Relaxed crystal structures

Cu2InO4 (I41/a), relaxed in r2SCAN+U+rVV10:
{"group": "I4_1/a", "origin": 2, "cell": {"a": 5.489, "c": 9.501}, "sites": [["Cu", "8c", 0, 0, 0], ["In", "4b", 0, 0.25, 0.625], ["O", "16f", 0.1539, 0.0504, 0.8244]]}

Cu2HgO4 (I41/a), relaxed in r2SCAN+U+rVV10:
{"group": "I4_1/a", "origin": 2, "cell": {"a": 5.721, "c": 9.351}, "sites": [["Cu", "8c", 0, 0, 0], ["Hg", "4b", 0, 0.25, 0.625], ["O", "16f", 0.1352, 0.024, 0.8231]]}

TlCu2O4 (I41/a), relaxed in r2SCAN+U+rVV10:
{"group": "I4_1/a", "origin": 2, "cell": {"a": 5.606, "c": 9.625}, "sites": [["Cu", "8c", 0, 0, 0], ["Tl", "4b", 0, 0.25, 0.625], ["O", "16f", 0.1487, 0.0404, 0.826]]}

PbCu2O4 (I41/a), relaxed in r2SCAN+U+rVV10:
{"group": "I4_1/a", "origin": 2, "cell": {"a": 5.545, "c": 9.808}, "sites": [["Cu", "8c", 0, 0, 0], ["Pb", "4b", 0, 0.25, 0.625], ["O", "16f", 0.1578, 0.0546, 0.825]]}

Cu2SO4 (I41/amd), relaxed in r2SCAN+U+rVV10:
{"group": "I4_1/amd", "origin": 2, "cell": {"a": 5.691, "c": 8.945}, "sites": [["Cu", "8c", 0, 0, 0], ["S", "4b", 0, 0.25, 0.375], ["O", "16h", 0, 0.0365, 0.2793]]}

Cu2SO4 (I41/a), relaxed in r2SCAN+U+rVV10:
{"group": "I4_1/a", "origin": 2, "cell": {"a": 9.115, "c": 4.733}, "sites": [["Cu", "8c", 0, 0, 0], ["S", "4b", 0, 0.25, 0.625], ["O", "16f", 0.0933, 0.3469, 0.8023]]}

BiCu2O4 (I41/a), relaxed in r2SCAN+U+rVV10:
{"group": "I4_1/a", "origin": 2, "cell": {"a": 5.752, "c": 9.709}, "sites": [["Cu", "8c", 0, 0, 0], ["Bi", "4b", 0, 0.25, 0.625], ["O", "16f", 0.1414, 0.0317, 0.8243]]}

BiCu2O4 (I41/a), relaxed in PBEsol:
{"group": "I4_1/a", "origin": 2, "cell": {"a": 5.762, "c": 9.686}, "sites": [["Cu", "8c", 0, 0, 0], ["Bi", "4b", 0, 0.25, 0.625], ["O", "16f", 0.144, 0.0296, 0.8257]]}

Cu2PoO4 (I41/a), relaxed in r2SCAN+U+rVV10:
{"group": "I4_1/a", "origin": 2, "cell": {"a": 5.65, "c": 9.786}, "sites": [["Cu", "8c", 0, 0, 0], ["Po", "4b", 0, 0.25, 0.625], ["O", "16f", 0.1488, 0.0505, 0.8213]]}

Ag2CuO4 (I41/a), relaxed in r2SCAN+U+rVV10:
{"group": "I4_1/a", "origin": 2, "cell": {"a": 5.492, "c": 10.642}, "sites": [["Ag", "8c", 0, 0, 0], ["Cu", "4b", 0, 0.25, 0.625], ["O", "16f", 0.2025, 0.0602, 0.8462]]}

Cu2AuO4 (C2/c), relaxed in r2SCAN+U+rVV10:
{"group": "C2/c", "cell": {"a": 7.6, "b": 10.48, "c": 5.318, "beta": 134.02}, "sites": [["Cu", "4a", 0, 0, 0], ["Cu", "4c", 0.25, 0.25, 0], ["Au", "4e", 0, 0.3718, 0.25], ["O", "8f", 0.2069, 0.1435, 0.6803], ["O", "8f", 0.2186, 0.3907, 0.7656]]}

CuAu2O4 (I41/a), relaxed in r2SCAN+U+rVV10:
{"group": "I4_1/a", "origin": 2, "cell": {"a": 5.575, "c": 10.631}, "sites": [["Au", "8c", 0, 0, 0], ["Cu", "4b", 0, 0.25, 0.625], ["O", "16f", 0.2064, 0.055, 0.8476]]}
